Relaxed structures: Fm-3m SrF2(110) on P21/c Ca3WO6(10-1)

2 cells of SrF2(110) on 1 of Ca3WO6(10-1), with [001] along [010]; the film is strained by +0.7% and −2.4% in the plane and +0.9% along its normal. The learned potential PET-MAD placed the film on the substrate, for up to three pairs of terminations. DFT then relaxed up to 6 Å on each side of the interface, with the rest of the substrate held and the rest of the film rigid, and the same atoms of each slab alone.

The interface (21 Ca, 36 F, 42 O, 18 Sr and 7 W atoms), relaxed in r2SCAN+rVV10:
124
Lattice="5.8114 0 0 0 7.9672 0 0 0 50.4" pbc="T T F"
O 4.679 3.481 6.647
O 1.676 3.552 7.254
O 0.28 5.779 7.617
W 0.022 3.929 7.916
Ca 3.292 2.327 8.186
Ca 5.709 7.863 8.258
Ca 2.484 5.66 8.444
O 5.578 2.057 8.646
O 4.195 4.346 9.134
O 3.703 7.559 9.1
O 1.029 4.245 9.742
O 1.217 7.358 9.981
O 2.586 1.754 10.277
Ca 5.485 5.728 10.76
Ca 0.319 2.082 10.851
W 2.876 7.927 10.854
Ca 2.878 3.923 10.966
O 3.211 6.125 11.436
O 4.505 0.484 11.697
O 4.776 3.496 12.095
O 1.89 0.329 12.44
O 1.604 3.344 12.711
O 0.311 5.707 12.989
Ca 3.253 1.875 13.536
W 0 3.916 13.628
Ca 0 7.899 13.628
Ca 2.558 5.956 13.72
O 5.5 2.125 14.267
O 4.208 4.488 14.546
O 3.922 7.502 14.817
O 1.016 4.33 15.199
O 1.302 7.344 15.47
O 2.595 1.74 15.748
Ca 5.464 5.876 16.295
Ca 2.906 3.933 16.387
W 2.906 7.916 16.387
Ca 0.348 1.99 16.48
O 3.217 6.125 17.026
O 4.51 0.521 17.305
O 4.796 3.536 17.576
O 1.89 0.363 17.958
O 1.604 3.378 18.229
O 0.311 5.741 18.507
Ca 3.253 1.909 19.054
W 0 3.95 19.146
Ca 0 7.933 19.146
Ca 2.558 5.99 19.238
O 5.5 2.159 19.785
O 4.208 4.522 20.064
O 3.922 7.536 20.335
O 1.042 4.383 20.683
O 1.331 7.425 21.066
O 2.643 1.761 21.317
Ca 5.464 5.929 21.795
Ca 0.37 2.027 21.936
Ca 2.929 3.971 21.874
W 2.961 7.96 21.964
O 3.217 6.145 22.594
O 4.68 0.425 22.696
O 4.89 3.684 22.928
O 1.576 3.348 23.575
O 2.108 0.391 23.678
O 0.361 5.814 24.024
W 0.034 3.978 24.542
Ca 0.002 0.002 24.552
Ca 2.603 6.05 24.81
Ca 3.016 2.379 24.96
O 5.423 2.159 25.139
O 4.225 4.489 25.447
O 1.192 4.316 26.004
F 4.118 7.425 26.148
F 1.008 7.501 26.772
F 2.89 2.098 27.152
Sr 5.389 5.549 27.337
Sr 5.304 1.51 27.46
F 5.53 3.513 28.569
Sr 2.337 3.423 29.198
F 3.788 5.542 29.151
F 1.008 5.6 29.317
F 0.974 1.341 29.371
F 3.907 1.326 29.431
Sr 2.406 7.474 29.379
F 1.002 3.435 31.34
F 3.794 3.453 31.298
Sr 5.314 5.383 31.306
Sr 5.321 1.47 31.386
F 0.968 7.414 31.385
F 3.856 7.374 31.368
F 0.944 1.43 33.406
F 3.886 1.431 33.406
Sr 2.416 3.423 33.406
F 0.944 5.414 33.406
F 3.886 5.415 33.406
Sr 2.416 7.406 33.406
Sr 5.322 1.431 35.466
F 0.981 3.423 35.465
F 3.85 3.422 35.465
Sr 5.322 5.414 35.466
F 0.981 7.407 35.465
F 3.85 7.405 35.465
F 0.944 1.43 37.525
F 3.886 1.431 37.525
Sr 2.416 3.423 37.525
F 0.944 5.414 37.525
F 3.886 5.415 37.525
Sr 2.416 7.406 37.525
Sr 5.322 1.432 39.561
F 0.988 3.422 39.596
F 3.848 3.421 39.597
Sr 5.322 5.415 39.561
F 0.988 7.405 39.596
F 3.848 7.405 39.597
F 0.945 1.428 41.614
F 3.884 1.428 41.615
F 0.945 5.412 41.614
F 3.884 5.412 41.615
Sr 2.415 3.42 41.705
Sr 2.415 7.403 41.705
Sr 5.322 1.426 43.543
Sr 5.322 5.41 43.543
F 0.894 3.418 43.685
F 3.941 3.417 43.687
F 0.894 7.402 43.685
F 3.941 7.401 43.687

The strained slab of Fm-3m SrF2(110) alone (36 F and 18 Sr atoms), relaxed in r2SCAN+rVV10:
54
Lattice="5.8114 0 0 0 7.9672 0 0 0 30.24" pbc="T T F"
F 0.904 3.402 6.903
F 3.952 3.401 6.898
F 0.903 7.384 6.898
F 3.95 7.387 6.9
Sr 5.332 1.408 7.044
Sr 5.332 5.393 7.044
Sr 2.427 3.405 8.877
Sr 2.425 7.387 8.877
F 0.961 1.412 8.971
F 3.895 1.414 8.971
F 0.96 5.397 8.971
F 3.897 5.393 8.971
Sr 5.333 1.414 11.025
F 0.997 3.405 10.992
F 3.859 3.405 10.993
Sr 5.333 5.397 11.026
F 0.998 7.389 10.992
F 3.858 7.388 10.992
F 0.956 1.414 13.062
F 3.898 1.415 13.061
Sr 2.428 3.406 13.062
F 0.956 5.397 13.062
F 3.898 5.399 13.061
Sr 2.428 7.39 13.062
Sr 5.333 1.414 15.121
F 0.993 3.407 15.121
F 3.862 3.405 15.121
Sr 5.333 5.398 15.121
F 0.993 7.39 15.121
F 3.862 7.389 15.121
F 0.956 1.414 17.18
F 3.898 1.415 17.18
Sr 2.428 3.406 17.181
F 0.956 5.397 17.18
F 3.898 5.399 17.18
Sr 2.428 7.39 17.181
Sr 5.334 1.415 19.217
Sr 5.334 5.399 19.217
F 1 3.405 19.252
F 3.86 3.405 19.253
F 1 7.389 19.252
F 3.86 7.389 19.253
F 0.957 1.412 21.269
F 3.896 1.412 21.27
F 0.957 5.395 21.269
F 3.896 5.396 21.27
Sr 2.427 3.403 21.361
Sr 2.427 7.387 21.361
Sr 5.333 1.41 23.199
Sr 5.333 5.393 23.199
F 0.905 3.402 23.34
F 3.953 3.401 23.342
F 0.905 7.386 23.34
F 3.953 7.385 23.342

The interface (21 Ca, 36 F, 42 O, 18 Sr and 7 W atoms), relaxed in r2SCAN+rVV10:
124
Lattice="5.8114 0 0 0 7.9672 0 0 0 50.4" pbc="T T F"
O 2.366 0.065 6.661
O 1.772 3.934 6.877
O 5.519 5.628 6.853
O 5.457 2.253 7.261
Ca 3.141 6.052 7.301
Ca 0.332 7.881 7.331
Ca 3.099 1.993 7.412
W 0.107 4.007 7.653
O 4.139 4.222 8.465
O 4.166 7.488 8.899
O 0.795 4.114 9.348
O 1.391 7.254 9.363
O 2.544 1.683 9.645
Ca 2.905 3.918 10.312
Ca 5.475 5.966 10.288
W 2.931 7.864 10.289
Ca 0.385 1.935 10.593
O 3.231 6.091 10.992
O 4.498 0.533 11.305
O 4.762 3.484 11.56
O 1.89 0.329 11.905
O 1.604 3.344 12.176
O 0.311 5.707 12.454
Ca 3.253 1.875 13.001
W 0 3.916 13.093
Ca 0 7.899 13.093
Ca 2.558 5.956 13.185
O 5.5 2.125 13.732
O 4.208 4.488 14.011
O 3.922 7.502 14.282
O 1.016 4.33 14.664
O 1.302 7.344 14.935
O 2.595 1.74 15.213
Ca 5.464 5.876 15.76
Ca 0.348 1.99 15.944
Ca 2.906 3.933 15.852
W 2.906 7.916 15.852
O 3.217 6.125 16.491
O 4.51 0.521 16.77
O 4.796 3.536 17.041
O 1.89 0.363 17.423
O 1.604 3.378 17.694
O 0.311 5.741 17.972
Ca 3.253 1.909 18.519
W 0 3.95 18.611
Ca 0 7.933 18.611
Ca 2.558 5.99 18.703
O 5.5 2.159 19.25
O 4.208 4.522 19.529
O 3.922 7.536 19.8
O 1.052 4.393 20.159
O 1.316 7.4 20.433
O 2.649 1.791 20.747
Ca 5.465 5.977 21.191
Ca 0.4 1.819 21.346
Ca 2.908 3.968 21.412
W 2.929 7.958 21.435
O 3.245 6.173 22.08
O 4.58 0.487 22.218
O 5.057 3.669 22.276
O 1.782 0.453 22.863
O 1.822 3.769 23.428
W 5.762 3.906 23.909
O 0.311 5.753 23.984
Ca 5.57 0.018 24.185
Ca 2.705 5.915 24.435
Ca 2.628 1.892 24.639
O 0.24 2.231 24.628
O 4.213 4.089 24.915
O 3.593 7.874 25.054
F 2.486 5.766 26.916
F 2.5 2.017 26.956
Sr 4.059 3.909 27.392
F 5.376 5.931 27.35
Sr 3.918 7.85 27.397
F 5.302 1.85 27.453
Sr 1.049 1.906 29.279
F 2.549 3.897 29.302
Sr 1.059 5.882 29.264
F 2.487 7.878 29.318
F 5.447 3.909 29.394
F 5.425 7.859 29.411
F 2.499 1.904 31.36
F 5.446 1.909 31.376
Sr 3.971 3.897 31.396
F 2.499 5.888 31.355
F 5.448 5.88 31.381
Sr 3.975 7.878 31.396
Sr 1.065 1.905 33.429
F 2.536 3.897 33.429
F 5.405 3.896 33.429
Sr 1.065 5.888 33.429
F 2.536 7.881 33.429
F 5.405 7.88 33.429
F 2.499 1.904 35.489
F 5.441 1.906 35.488
Sr 3.971 3.897 35.489
F 2.499 5.888 35.489
F 5.441 5.889 35.488
Sr 3.971 7.88 35.489
Sr 1.065 1.905 37.548
F 2.536 3.897 37.548
F 5.405 3.896 37.548
Sr 1.065 5.888 37.548
F 2.536 7.881 37.548
F 5.405 7.88 37.548
F 2.497 1.904 39.62
F 5.449 1.904 39.619
Sr 3.971 3.898 39.584
F 2.497 5.887 39.62
F 5.449 5.888 39.619
Sr 3.971 7.881 39.584
F 2.533 3.894 41.638
F 5.406 3.894 41.637
F 2.533 7.878 41.638
F 5.406 7.878 41.637
Sr 1.065 1.902 41.729
Sr 1.065 5.886 41.729
Sr 3.971 3.892 43.567
Sr 3.971 7.876 43.567
F 2.591 1.9 43.71
F 5.354 1.901 43.708
F 2.591 5.883 43.71
F 5.354 5.884 43.708
